Relaxed structures: Pd4Au7

Films of Pd4Au7 were cut with (010) or (100) faces. Each has the bulk's composition, and bare surfaces. Indices refer to the conventional cell of the ordered crystal (P-1). On the cubic axes of the simpler crystal in which Pd and Au aren't told apart, (010) is of the type {753} and (100) is of the type {421}. The in-plane lattice was held at the bulk's, and all atoms relaxed.

Pd4Au7 (P-1), relaxed in PBEsol (VASP):
{"group": "P-1", "cell": {"a": 4.892, "b": 4.908, "c": 7.498, "alpha": 90.14, "beta": 96.0, "gamma": 99.79}, "sites": [["Au", "1a", 0, 0, 0], ["Au", "2i", 0.0863, 0.1822, 0.3617], ["Au", "2i", 0.2765, 0.5494, 0.0898], ["Au", "2i", 0.3648, 0.7278, 0.4541], ["Pd", "2i", 0.1823, 0.3631, 0.7274], ["Pd", "2i", 0.4555, 0.9083, 0.8186]]}

The (010) surface of Pd4Au7 (P-1), 9.7 Å film, relaxed in r2SCAN (VASP):
22
Lattice="7.5773 0.0025 0 -0.5151 4.9178 0 0 0 22.1918" pbc="T T F"
Au 6.372 3.95 6.619
Pd 5.319 1.415 7.007
Au 3.716 3.729 7.289
Au 2.654 1.132 7.69
Pd 1.089 3.485 8.145
Au 0.032 0.91 8.548
Pd 5.974 3.17 9.184
Au 4.896 0.576 9.583
Au 3.248 2.877 9.973
Pd 2.161 0.266 10.385
Au 0.55 2.581 10.84
Au 6.551 4.89 11.352
Pd 5.455 2.287 11.807
Au 3.852 4.594 12.219
Au 2.719 1.977 12.608
Pd 1.127 4.301 13.008
Au 0.006 1.641 13.644
Pd 6.011 3.986 14.047
Au 4.962 1.421 14.502
Au 3.384 3.742 14.903
Pd 2.296 1.138 15.185
Au 0.728 3.521 15.573

The (010) surface of Pd4Au7 (P-1), 9.7 Å film, relaxed in PBEsol (VASP):
22
Lattice="7.4973 -0.0004 0 -0.5116 4.8647 0 0 0 22.1918" pbc="T T F"
Au 6.309 3.924 6.665
Pd 5.274 1.412 7.046
Au 3.68 3.698 7.337
Au 2.633 1.126 7.739
Pd 1.072 3.449 8.187
Au 0.032 0.899 8.59
Pd 5.912 3.132 9.199
Au 4.842 0.566 9.595
Au 3.216 2.843 9.986
Pd 2.138 0.259 10.399
Au 0.545 2.552 10.848
Au 6.477 4.836 11.344
Pd 5.396 2.264 11.793
Au 3.807 4.545 12.206
Au 2.692 1.957 12.596
Pd 1.111 4.256 12.993
Au 0.005 1.624 13.602
Pd 5.951 3.938 14.005
Au 4.901 1.396 14.453
Au 3.343 3.69 14.854
Pd 2.26 1.111 15.145
Au 0.713 3.464 15.527

The (100) surface of Pd4Au7 (P-1), 9.6 Å film, relaxed in r2SCAN (VASP):
22
Lattice="4.9668 -0.0003 0 -0.0196 7.5772 0 0 0 22.1597" pbc="T T F"
Pd 0.095 1.137 6.665
Au 0.886 3.771 6.976
Au 1.605 6.499 7.314
Pd 2.53 1.613 7.785
Au 3.333 4.352 8.12
Au 4.086 7.009 8.619
Au 4.94 2.173 9.145
Pd 0.797 4.905 9.535
Au 1.651 0.023 10.005
Au 2.459 2.745 10.411
Pd 3.274 5.45 10.838
Pd 4.112 0.57 11.321
Au 4.927 3.275 11.749
Au 0.768 5.998 12.154
Pd 1.622 1.115 12.625
Au 2.446 3.847 13.015
Au 3.281 6.589 13.541
Au 4.053 1.668 14.04
Pd 4.856 4.407 14.375
Au 0.795 7.098 14.845
Au 1.533 2.25 15.184
Pd 2.324 4.884 15.494

The (100) surface of Pd4Au7 (P-1), 9.6 Å film, relaxed in PBEsol (VASP):
22
Lattice="4.9081 0.0004 0 -0.0182 7.4973 0 0 0 22.1597" pbc="T T F"
Pd 0.084 1.128 6.705
Au 0.869 3.735 7.021
Au 1.584 6.433 7.355
Pd 2.495 1.6 7.806
Au 3.291 4.308 8.159
Au 4.036 6.941 8.645
Au 4.878 2.154 9.165
Pd 0.788 4.858 9.557
Au 1.628 0.025 10.01
Au 2.429 2.718 10.414
Pd 3.238 5.395 10.841
Pd 4.062 0.563 11.319
Au 4.871 3.24 11.746
Au 0.764 5.932 12.149
Pd 1.604 1.099 12.603
Au 2.421 3.803 12.995
Au 3.245 6.514 13.514
Au 4.009 1.649 14.001
Pd 4.805 4.358 14.354
Au 0.79 7.021 14.805
Au 1.523 2.223 15.139
Pd 2.307 4.829 15.454
